Relaxed crystal structures

CaVSi4O11 (Pna21), relaxed in r2SCAN+U:
{"group": "Pna2_1", "cell": {"a": 9.527, "b": 12.162, "c": 8.983}, "sites": [["Ca", "4a", 0.2186, 0.0866, 0.0008], ["V", "4a", 0.0284, 0.0131, 0.302], ["Si", "4a", 0.0173, 0.7392, 0.6729], ["Si", "4a", 0.0247, 0.7417, 0.336], ["Si", "4a", 0.2322, 0.3366, 0.6748], ["Si", "4a", 0.2413, 0.3353, 0.3348], ["O", "4a", 0.041, 0.1381, 0.8423], ["O", "4a", 0.0583, 0.6924, 0.5049], ["O", "4a", 0.048, 0.1401, 0.1641], ["O", "4a", 0.0811, 0.3445, 0.7587], ["O", "4a", 0.093, 0.0492, 0.4567], ["O", "4a", 0.094, 0.3461, 0.2437], ["O", "4a", 0.1665, 0.736, 0.7597], ["O", "4a", 0.1757, 0.9499, 0.8307], ["O", "4a", 0.1783, 0.7392, 0.2581], ["O", "4a", 0.1876, 0.9527, 0.1805], ["O", "4a", 0.2025, 0.3019, 0.5042]]}

V6O11 (P-1), relaxed in r2SCAN:
{"group": "P-1", "cell": {"a": 5.475, "b": 6.964, "c": 9.568, "alpha": 89.76, "beta": 79.42, "gamma": 71.17}, "sites": [["V", "2i", 0.1788, 0.2991, 0.0638], ["V", "2i", 0.1904, 0.7976, 0.061], ["V", "2i", 0.2485, 0.3556, 0.4106], ["V", "2i", 0.2136, 0.865, 0.4149], ["V", "2i", 0.312, 0.9316, 0.7553], ["V", "2i", 0.2987, 0.425, 0.7487], ["O", "2i", 0.0092, 0.5966, 0.1085], ["O", "2i", 0.0457, 0.9228, 0.2443], ["O", "2i", 0.1044, 0.1461, 0.4701], ["O", "2i", 0.1223, 0.4814, 0.6091], ["O", "2i", 0.1888, 0.7013, 0.8551], ["O", "2i", 0.2135, 0.0405, 0.9672], ["O", "2i", 0.3343, 0.2427, 0.2135], ["O", "2i", 0.3658, 0.5802, 0.3473], ["O", "2i", 0.3988, 0.803, 0.5742], ["O", "2i", 0.4453, 0.1372, 0.7032], ["O", "2i", 0.4837, 0.3212, 0.9319]]}
